Relaxed structures: GaAs0.75Sb0.25/In0.4375Al0.4375Ga0.125As on In0.375Al0.625As(001)

Each layer is strained to the substrate's lattice, and an alloy is one quasirandom cell.

A superlattice of the two layers (Al11As42Ga26In11Sb6), relaxed in r2SCAN:
96
Lattice="8.235 0 0 0 8.235 0 0 0 34.7311" pbc="T T T"
Ga 0.093 4.109 0.639
Ga 0.01 0.01 0.727
Ga 4.021 4.136 0.733
Ga 4.108 8.221 0.78
As 2.036 0.014 2.133
As 2.023 4.1 2.137
As 6.202 0.004 2.155
Sb 6.207 4.127 2.157
Ga 2.048 2.051 3.543
Ga 1.977 6.179 3.469
Ga 6.29 6.276 3.619
Ga 6.186 1.978 3.652
As 0.046 2.041 4.995
As 4.071 2.039 4.985
As 0.07 6.196 5.007
Sb 4.079 6.191 4.999
Ga 0.11 0.008 6.4
Ga 4.02 4.019 6.445
Ga 0.093 4.111 6.379
Ga 4.004 0.095 6.474
As 2.038 0.02 7.902
Sb 6.19 0.018 7.9
As 2.042 4.099 7.895
Sb 6.188 4.099 7.9
Ga 2.039 2.045 9.301
Ga 2.056 6.192 9.279
Ga 6.19 2.059 9.488
Ga 6.174 6.177 9.457
As 4.063 2.041 10.75
As 0.053 2.049 10.761
As 0.048 6.191 10.761
As 4.065 6.196 10.75
Ga 0.108 4.104 12.101
Ga 4.002 4.117 12.087
Ga 0.028 0.022 12.165
Ga 4.087 0.003 12.18
As 6.189 0.03 13.549
Sb 6.166 4.102 13.533
As 2.044 0.014 13.581
As 2.061 4.101 13.565
Ga 2.003 6.172 14.91
Ga 2.065 2.058 14.99
Ga 6.25 6.27 14.964
Ga 6.155 1.983 15.07
As 0.021 6.111 16.347
As 0.023 2.117 16.38
Sb 4.11 6.21 16.446
As 4.079 2.022 16.47
Al 0.015 4.123 17.796
Al 4.104 4.026 17.893
In 0.045 8.221 17.895
Al 4.076 0.086 17.996
As 6.202 4.094 19.166
As 2.036 4.188 19.244
As 6.105 0.023 19.35
As 2.134 8.164 19.474
Al 2.071 6.104 20.808
In 6.16 6.114 20.83
In 2.047 2.132 20.881
In 6.194 2.123 20.876
As 4 6.049 22.311
As 0.111 6.07 22.293
As 4.122 2.164 22.447
As 0.002 2.158 22.475
Al 4.093 4.147 23.842
In 4.08 8.189 23.839
Ga 0.042 4.165 23.858
In 0.038 8.182 23.857
As 6.167 4.239 25.175
As 2.083 4.133 25.288
As 6.172 8.128 25.382
As 2.064 0 25.491
In 6.155 2.126 26.745
Al 6.16 6.119 26.745
Ga 2.071 2.12 26.755
Al 2.075 6.129 26.757
As 8.234 6.043 28.075
As 0.102 2.177 28.195
As 4.118 6.141 28.155
As 4.008 2.081 28.272
Al 0.04 4.153 29.627
Al 4.081 4.151 29.619
In 0.026 8.192 29.571
Al 4.087 8.191 29.56
As 6.174 4.123 30.917
As 6.068 8.228 30.978
As 2.066 4.239 31.056
As 2.167 8.105 31.068
In 2.094 2.044 32.507
In 6.143 2.076 32.534
Al 2.08 6.185 32.573
In 6.155 6.157 32.559
As 0.098 6.2 34.032
As 0.014 2.034 34.059
As 4.018 6.182 34.085
As 4.105 2.056 34.157
